Relaxed structures from a DFT study of RhCp(CO)2 adsorbed on Si-terminated MnP-type RhSi(011) (axes b < a < c)

They can include metastable forms and reference structures, such as a clean host or a free molecule. Learned potentials proposed many of the starting structures, and made any amorphous part.

A slab (C7H5O2Rh49Si48), relaxed in rev-vdW-DF2 with the first 48 atoms held:
111
Lattice="13.2151 0 0 -5.5688 11.9845 0 0 0 25" pbc="T T F"
Si 12.645 1.027 6
Si 5.431 1.414 6
Si 7.949 4.023 6
Si 0.735 4.41 6
Si 3.253 7.019 6
Si 9.255 7.406 6
Si -1.443 10.016 6
Si 4.559 10.403 6
Rh 10.353 0.718 6.726
Rh 1.421 2.201 6.726
Rh 5.657 3.714 6.726
Rh 9.94 5.197 6.726
Rh 0.961 6.71 6.726
Rh 5.244 8.194 6.726
Rh -3.735 9.707 6.726
Rh 0.548 11.19 6.726
Rh 3.475 0.243 6.992
Rh 7.711 1.756 6.992
Rh -1.221 3.239 6.992
Rh 3.015 4.752 6.992
Rh 7.298 6.235 6.992
Rh -1.681 7.748 6.992
Rh 2.602 9.231 6.992
Rh 6.838 10.744 6.992
Si 3.701 2.543 7.718
Si 9.702 2.93 7.718
Si -0.995 5.539 7.718
Si 5.006 5.926 7.718
Si 7.524 8.535 7.718
Si 0.31 8.922 7.718
Si 2.828 11.531 7.718
Si -4.386 11.918 7.718
Si 0.161 2.173 8.795
Si 6.162 2.559 8.795
Si 8.68 5.169 8.795
Si 1.466 5.556 8.795
Si 3.984 8.165 8.795
Si -3.23 8.552 8.795
Si -0.712 11.161 8.795
Si 5.289 11.548 8.795
Rh 6.848 0.35 9.521
Rh 11.084 1.863 9.521
Rh 2.152 3.346 9.521
Rh 6.388 4.859 9.521
Rh -2.544 6.343 9.521
Rh 1.692 7.856 9.521
Rh 5.975 9.339 9.521
Rh -3.004 10.852 9.521
Rh 8.443 2.92 9.744
Rh -0.474 4.391 9.733
Rh 8.043 7.387 9.739
Rh -0.951 8.91 9.736
Rh 3.353 10.382 9.724
Rh 7.565 11.905 9.719
Rh 4.232 1.416 9.756
Rh 3.759 5.936 9.762
Si 9.125 0.7 10.483
Si 1.921 1.085 10.477
Si 4.412 3.727 10.504
Si 10.438 4.083 10.493
Si -0.265 6.696 10.475
Si 5.751 7.098 10.539
Si 8.241 9.699 10.477
Si 1.058 10.069 10.466
Si 5.605 0.421 11.636
Si 7.006 3.773 11.568
Si 9.424 6.436 11.65
Si 11.704 0.777 11.657
Si 0.926 3.441 11.664
Si 2.311 6.757 11.665
Si 4.793 9.411 11.676
Si -2.396 9.771 11.668
Rh 3.296 0.148 12.249
Rh -1.401 3.158 12.245
Rh 2.438 9.146 12.225
Rh 6.845 10.565 12.238
Rh 7.686 1.542 12.291
Rh 3.025 4.545 12.3
Rh 7.121 6.153 12.259
Rh -1.684 7.555 12.252
Rh 0.709 1.162 12.494
Rh 5.022 2.564 12.466
Rh 0.328 5.619 12.496
Rh 8.831 8.606 12.469
Rh -0.161 10.14 12.49
Rh 4.143 11.607 12.493
Rh 4.491 7.153 12.566
Rh 9.233 4.161 12.654
Si -1.957 5.337 13.028
Si 0.541 7.932 13.028
Si 1.84 11.305 13.046
Si 9.945 1.921 13.065
Si 2.71 2.325 13.076
Si -4.172 10.914 13.054
Si 5.175 4.996 13.232
Si 6.562 8.327 13.268
Rh 6.941 3.738 14.067
H 3.711 8.873 14.59
C 8.468 4.708 14.783
C 4.483 8.148 14.848
C 5.898 8.516 15.133
H 3.292 6.361 15.392
C 4.255 6.872 15.384
H 6.128 9.543 15.437
C 6.176 2.883 15.558
O 9.057 5.271 15.622
C 6.417 7.4 15.929
C 5.449 6.433 16.053
H 7.437 7.337 16.303
O 5.675 2.342 16.448
H 5.566 5.481 16.564

A slab (C7H5O2Rh49Si48), relaxed in rev-vdW-DF2 with the first 48 atoms held:
111
Lattice="13.2151 0 0 -5.5688 11.9845 0 0 0 25" pbc="T T F"
Si 12.645 1.027 6
Si 5.431 1.414 6
Si 7.949 4.023 6
Si 0.735 4.41 6
Si 3.253 7.019 6
Si 9.255 7.406 6
Si -1.443 10.016 6
Si 4.559 10.403 6
Rh 10.353 0.718 6.726
Rh 1.421 2.201 6.726
Rh 5.657 3.714 6.726
Rh 9.94 5.197 6.726
Rh 0.961 6.71 6.726
Rh 5.244 8.194 6.726
Rh -3.735 9.707 6.726
Rh 0.548 11.19 6.726
Rh 3.475 0.243 6.992
Rh 7.711 1.756 6.992
Rh -1.221 3.239 6.992
Rh 3.015 4.752 6.992
Rh 7.298 6.235 6.992
Rh -1.681 7.748 6.992
Rh 2.602 9.231 6.992
Rh 6.838 10.744 6.992
Si 3.701 2.543 7.718
Si 9.702 2.93 7.718
Si -0.995 5.539 7.718
Si 5.006 5.926 7.718
Si 7.524 8.535 7.718
Si 0.31 8.922 7.718
Si 2.828 11.531 7.718
Si -4.386 11.918 7.718
Si 0.161 2.173 8.795
Si 6.162 2.559 8.795
Si 8.68 5.169 8.795
Si 1.466 5.556 8.795
Si 3.984 8.165 8.795
Si -3.23 8.552 8.795
Si -0.712 11.161 8.795
Si 5.289 11.548 8.795
Rh 6.848 0.35 9.521
Rh 11.084 1.863 9.521
Rh 2.152 3.346 9.521
Rh 6.388 4.859 9.521
Rh -2.544 6.343 9.521
Rh 1.692 7.856 9.521
Rh 5.975 9.339 9.521
Rh -3.004 10.852 9.521
Rh 4.221 1.398 9.729
Rh 8.443 2.921 9.735
Rh -0.463 4.396 9.73
Rh 8.042 7.391 9.722
Rh -0.944 8.91 9.738
Rh 3.351 10.385 9.736
Rh 7.571 11.912 9.735
Rh 3.735 5.894 9.801
Si 9.122 0.715 10.482
Si 1.933 1.097 10.474
Si 4.415 3.7 10.498
Si 10.454 4.08 10.479
Si -0.262 6.693 10.494
Si 5.73 7.093 10.503
Si 8.255 9.696 10.473
Si 1.061 10.075 10.488
Si 9.437 6.462 11.642
Si 2.344 6.8 11.646
Si 5.625 0.489 11.654
Si 11.71 0.811 11.662
Si 0.981 3.512 11.662
Si 7.001 3.806 11.652
Si 4.748 9.448 11.662
Si -2.367 9.79 11.658
Rh 7.122 6.188 12.225
Rh 3.33 0.173 12.26
Rh 7.707 1.607 12.276
Rh -1.357 3.191 12.258
Rh -1.681 7.578 12.265
Rh 2.449 9.17 12.28
Rh 6.841 10.573 12.263
Rh 0.725 1.175 12.489
Rh 4.99 2.674 12.504
Rh 9.231 4.174 12.501
Rh 0.33 5.678 12.547
Rh 8.857 8.642 12.496
Rh -0.148 10.177 12.509
Rh 4.147 11.642 12.495
Rh 2.938 4.647 12.709
Rh 4.517 7.198 12.769
Si 9.951 1.97 13.033
Si -1.992 5.353 13.036
Si 0.531 7.979 13.031
Si 6.588 8.35 13.04
Si -4.143 10.949 13.025
Si 1.843 11.358 13.044
Si 2.713 2.299 13.071
Si 5.356 4.93 13.172
C 2.308 5.068 14.588
C 3.839 7.612 14.638
Rh 4.188 5.644 15.108
O 1.334 4.917 15.249
O 3.562 8.525 15.332
H 6.498 3.672 15.637
C 5.819 4.345 16.158
H 6.951 6.282 16.195
C 6.062 5.716 16.465
H 4.041 3.037 16.575
C 4.523 4.008 16.659
C 4.933 6.21 17.206
C 3.991 5.158 17.339
H 4.811 7.226 17.572
H 3.024 5.216 17.831

A slab (C7H5O2Rh49Si48), relaxed in rev-vdW-DF2 with the first 48 atoms held:
111
Lattice="13.2151 0 0 -5.5688 11.9845 0 0 0 25" pbc="T T F"
Si 12.645 1.027 6
Si 5.431 1.414 6
Si 7.949 4.023 6
Si 0.735 4.41 6
Si 3.253 7.019 6
Si 9.255 7.406 6
Si -1.443 10.016 6
Si 4.559 10.403 6
Rh 10.353 0.718 6.726
Rh 1.421 2.201 6.726
Rh 5.657 3.714 6.726
Rh 9.94 5.197 6.726
Rh 0.961 6.71 6.726
Rh 5.244 8.194 6.726
Rh -3.735 9.707 6.726
Rh 0.548 11.19 6.726
Rh 3.475 0.243 6.992
Rh 7.711 1.756 6.992
Rh -1.221 3.239 6.992
Rh 3.015 4.752 6.992
Rh 7.298 6.235 6.992
Rh -1.681 7.748 6.992
Rh 2.602 9.231 6.992
Rh 6.838 10.744 6.992
Si 3.701 2.543 7.718
Si 9.702 2.93 7.718
Si -0.995 5.539 7.718
Si 5.006 5.926 7.718
Si 7.524 8.535 7.718
Si 0.31 8.922 7.718
Si 2.828 11.531 7.718
Si -4.386 11.918 7.718
Si 0.161 2.173 8.795
Si 6.162 2.559 8.795
Si 8.68 5.169 8.795
Si 1.466 5.556 8.795
Si 3.984 8.165 8.795
Si -3.23 8.552 8.795
Si -0.712 11.161 8.795
Si 5.289 11.548 8.795
Rh 6.848 0.35 9.521
Rh 11.084 1.863 9.521
Rh 2.152 3.346 9.521
Rh 6.388 4.859 9.521
Rh -2.544 6.343 9.521
Rh 1.692 7.856 9.521
Rh 5.975 9.339 9.521
Rh -3.004 10.852 9.521
Rh 4.226 1.397 9.73
Rh 8.432 2.904 9.714
Rh -0.483 4.395 9.725
Rh 3.749 5.92 9.73
Rh 8.052 7.388 9.729
Rh -0.949 8.914 9.723
Rh 3.351 10.387 9.738
Rh 7.571 11.907 9.733
Si 9.126 0.71 10.488
Si 1.933 1.082 10.48
Si 4.437 3.705 10.467
Si 10.391 4.105 10.55
Si -0.269 6.7 10.472
Si 5.765 7.076 10.485
Si 8.255 9.696 10.481
Si 1.058 10.072 10.486
Si 0.905 3.458 11.649
Si 5.64 0.473 11.661
Si 11.718 0.802 11.655
Si 7.092 3.817 11.654
Si 9.488 6.418 11.683
Si 2.32 6.799 11.669
Si 4.752 9.464 11.666
Si -2.365 9.79 11.66
Rh -1.419 3.196 12.214
Rh 3.018 4.576 12.24
Rh -1.661 7.579 12.239
Rh 3.329 0.182 12.265
Rh 7.736 1.613 12.281
Rh 7.173 6.177 12.279
Rh 2.454 9.164 12.276
Rh 6.85 10.578 12.273
Rh 0.72 1.177 12.505
Rh 5.04 2.653 12.48
Rh 0.322 5.623 12.481
Rh 4.552 7.164 12.504
Rh 8.857 8.631 12.483
Rh -0.141 10.168 12.508
Rh 4.15 11.638 12.517
Rh 9.205 4.196 12.95
Si 9.972 1.942 13.05
Si 2.728 2.357 13.027
Si 5.25 4.952 12.991
Si 0.546 7.939 13.049
Si 6.549 8.348 13.039
Si -4.134 10.943 13.033
Si 1.85 11.344 13.059
Si -1.916 5.388 13.257
C 8.297 4.241 14.672
H -0.79 2.795 15.156
O 7.405 4.061 15.412
Rh 10.328 4.956 15.425
C 9.663 6.676 15.443
O 9.272 7.756 15.561
C -1.324 3.332 15.938
H 10.085 2.035 16.277
H -0.027 5.124 16.293
C 10.646 2.933 16.531
C -0.93 4.563 16.521
C 10.271 3.901 17.498
C -1.959 4.94 17.456
H 9.372 3.89 18.108
H -1.957 5.838 18.07

A slab (C7H5O2Rh49Si48), relaxed in rev-vdW-DF2 with the first 48 atoms held:
111
Lattice="13.2151 0 0 -5.5688 11.9845 0 0 0 25" pbc="T T F"
Si 12.645 1.027 6
Si 5.431 1.414 6
Si 7.949 4.023 6
Si 0.735 4.41 6
Si 3.253 7.019 6
Si 9.255 7.406 6
Si -1.443 10.016 6
Si 4.559 10.403 6
Rh 10.353 0.718 6.726
Rh 1.421 2.201 6.726
Rh 5.657 3.714 6.726
Rh 9.94 5.197 6.726
Rh 0.961 6.71 6.726
Rh 5.244 8.194 6.726
Rh -3.735 9.707 6.726
Rh 0.548 11.19 6.726
Rh 3.475 0.243 6.992
Rh 7.711 1.756 6.992
Rh -1.221 3.239 6.992
Rh 3.015 4.752 6.992
Rh 7.298 6.235 6.992
Rh -1.681 7.748 6.992
Rh 2.602 9.231 6.992
Rh 6.838 10.744 6.992
Si 3.701 2.543 7.718
Si 9.702 2.93 7.718
Si -0.995 5.539 7.718
Si 5.006 5.926 7.718
Si 7.524 8.535 7.718
Si 0.31 8.922 7.718
Si 2.828 11.531 7.718
Si -4.386 11.918 7.718
Si 0.161 2.173 8.795
Si 6.162 2.559 8.795
Si 8.68 5.169 8.795
Si 1.466 5.556 8.795
Si 3.984 8.165 8.795
Si -3.23 8.552 8.795
Si -0.712 11.161 8.795
Si 5.289 11.548 8.795
Rh 6.848 0.35 9.521
Rh 11.084 1.863 9.521
Rh 2.152 3.346 9.521
Rh 6.388 4.859 9.521
Rh -2.544 6.343 9.521
Rh 1.692 7.856 9.521
Rh 5.975 9.339 9.521
Rh -3.004 10.852 9.521
Rh 4.226 1.397 9.73
Rh 8.432 2.904 9.714
Rh -0.483 4.395 9.725
Rh 3.749 5.92 9.73
Rh 8.052 7.388 9.729
Rh -0.949 8.914 9.723
Rh 3.351 10.387 9.738
Rh 7.571 11.907 9.733
Si 9.126 0.71 10.488
Si 1.933 1.082 10.48
Si 4.437 3.705 10.467
Si -0.269 6.7 10.472
Si 5.765 7.076 10.486
Si 8.255 9.696 10.481
Si 1.058 10.072 10.486
Si 10.391 4.105 10.55
Si 0.905 3.457 11.649
Si 5.64 0.473 11.661
Si 11.718 0.802 11.655
Si 7.092 3.817 11.654
Si 9.488 6.418 11.683
Si 2.32 6.799 11.669
Si 4.752 9.464 11.666
Si -2.365 9.79 11.66
Rh -1.419 3.196 12.214
Rh 3.018 4.576 12.24
Rh -1.661 7.58 12.238
Rh 3.329 0.182 12.265
Rh 7.736 1.613 12.28
Rh 7.173 6.176 12.28
Rh 2.454 9.164 12.276
Rh 6.85 10.578 12.273
Rh 0.72 1.177 12.505
Rh 5.04 2.653 12.48
Rh 0.323 5.623 12.481
Rh 4.552 7.164 12.504
Rh 8.857 8.631 12.483
Rh -0.141 10.168 12.508
Rh 4.15 11.638 12.517
Si 9.971 1.942 13.049
Si 2.728 2.357 13.027
Rh 9.206 4.197 12.951
Si 5.25 4.952 12.991
Si 0.546 7.939 13.049
Si 6.549 8.348 13.039
Si -4.134 10.943 13.033
Si 1.85 11.344 13.059
Si -1.916 5.389 13.256
C 8.299 4.24 14.674
H -0.86 2.732 15.154
O 7.408 4.059 15.415
Rh 10.33 4.96 15.425
C 9.661 6.678 15.443
O 9.269 7.759 15.559
C -1.36 3.302 15.936
H 0.001 5.059 16.218
H 10.022 2.065 16.352
C -0.912 4.532 16.483
C 10.615 2.951 16.572
C -1.905 4.963 17.43
C 10.294 3.953 17.521
H -1.861 5.873 18.022
H 9.412 3.984 18.154
